Relaxed structures: Zn0.1875Cd0.8125Se/Cd0.8125Mg0.1875S0.9375Se0.0625 on InP(001)

Each layer is strained to the substrate's lattice, and an alloy is one quasirandom cell.

Bulk Cd0.8125Mg0.1875S0.9375Se0.0625, strained in its (001) plane (13 Cd, 3 Mg, 15 S and 1 Se atoms), relaxed in r2SCAN+rVV10:
32
Lattice="8.3226 0 0 0 8.3226 0 0 0 11.523" pbc="T T T"
Cd 4.161 0 0.708
Cd 8.32 0 0.717
Cd 0.005 4.161 0.75
Mg 4.16 4.162 0.747
S 2.143 4.161 2.125
S 6.183 4.161 2.131
S 2.083 0 2.171
S 6.236 0 2.173
Cd 2.108 2.099 3.6
Cd 6.21 2.092 3.617
Cd 2.108 6.223 3.6
Cd 6.21 6.231 3.617
S 0.006 2.097 5.018
S 0.006 6.225 5.018
S 4.151 2.093 5.121
S 4.151 6.229 5.121
Cd 0.059 0 6.45
Mg 4.1 -0.001 6.403
Cd 0.001 4.161 6.5
Mg 4.159 4.161 6.458
S 2.154 0 7.888
Se 6.178 0 7.885
S 2.146 4.161 7.865
S 6.176 4.161 7.86
Cd 2.11 2.091 9.345
Cd 2.11 6.231 9.345
Cd 6.216 2.145 9.401
Cd 6.217 6.178 9.401
S 0.016 2.092 10.793
S 0.016 6.231 10.793
S 4.147 2.151 10.875
S 4.147 6.173 10.875

A superlattice of the two layers (40 Cd, 4 Mg, 23 S, 25 Se and 4 Zn atoms), relaxed in r2SCAN:
96
Lattice="8.3226 0 0 0 8.3226 0 0 0 35.9567" pbc="T T T"
Zn 8.318 0 0.734
Cd 8.321 4.161 0.73
Cd 4.163 0 0.826
Cd 4.162 4.161 0.805
Se 1.936 0 2.244
Se 6.383 0 2.25
Se 2.05 4.161 2.356
Se 6.272 4.161 2.359
Cd 1.991 2.046 3.907
Cd 6.331 2.047 3.91
Cd 1.991 6.276 3.907
Cd 6.331 6.275 3.91
Se 4.16 2.072 5.386
Se 4.16 6.251 5.386
Se 0.001 2.079 5.644
Se 0.001 6.244 5.644
Zn 0.001 0 6.984
Cd 4.162 0 6.986
Zn 0.001 4.161 6.992
Cd 4.162 4.161 6.982
Se 1.968 0 8.432
Se 6.357 0 8.431
Se 1.964 4.161 8.456
Se 6.361 4.161 8.456
Cd 2.004 2.066 10.054
Cd 6.322 2.066 10.055
Cd 2.004 6.257 10.054
Cd 6.322 6.257 10.055
Se 4.163 2.08 11.552
Se 4.163 6.242 11.552
Se 0.002 1.968 11.766
Se 0.002 6.355 11.766
Zn 0.004 0 13.234
Cd 4.161 0 13.165
Cd 0.003 4.161 13.221
Cd 4.162 4.161 13.155
Se 1.993 0 14.678
Se 6.333 0 14.672
Se 2.105 4.161 14.784
Se 6.221 4.161 14.78
Cd 2.079 2.049 16.341
Cd 6.245 2.047 16.335
Cd 2.079 6.274 16.341
Cd 6.245 6.275 16.335
Se 4.165 2.119 17.945
Se 8.32 2.068 17.945
Se 4.165 6.204 17.945
Se 8.32 6.255 17.945
Cd 4.163 0 19.493
Mg 4.17 4.161 19.479
Cd 8.31 4.161 19.535
Cd 8.319 0 19.564
S 2.158 4.161 20.874
S 6.161 4.161 20.908
S 2.101 0 20.978
S 6.22 0 20.987
Cd 2.119 2.116 22.382
Cd 6.199 2.101 22.413
Cd 2.119 6.206 22.382
Cd 6.199 6.221 22.413
S 0.009 2.101 23.791
S 0.009 6.221 23.791
S 4.146 2.097 23.92
S 4.146 6.225 23.92
Cd 0.055 0 25.222
Mg 4.092 0 25.189
Mg 4.157 4.161 25.249
Cd 0 4.161 25.277
S 2.147 4.161 26.634
S 6.173 4.161 26.63
S 2.151 0 26.663
Se 6.172 0 26.659
Cd 2.121 2.095 28.113
Cd 2.121 6.227 28.113
Cd 6.205 2.149 28.173
Cd 6.205 6.174 28.173
S 0.018 2.104 29.54
S 0.018 6.219 29.54
S 4.144 2.171 29.659
S 4.144 6.152 29.659
Cd 0.002 0 30.958
Cd 4.16 0 30.983
Cd 0.015 4.161 31.031
Mg 4.149 4.161 31.086
S 2.071 0 32.421
S 6.252 0 32.414
S 6.208 4.161 32.432
S 2.117 4.161 32.462
Cd 2.063 2.059 33.897
Cd 6.257 2.067 33.883
Cd 2.063 6.263 33.897
Cd 6.257 6.256 33.883
S 4.164 2.077 35.318
S 4.164 6.246 35.318
S 8.317 1.961 35.378
S 8.317 6.362 35.378
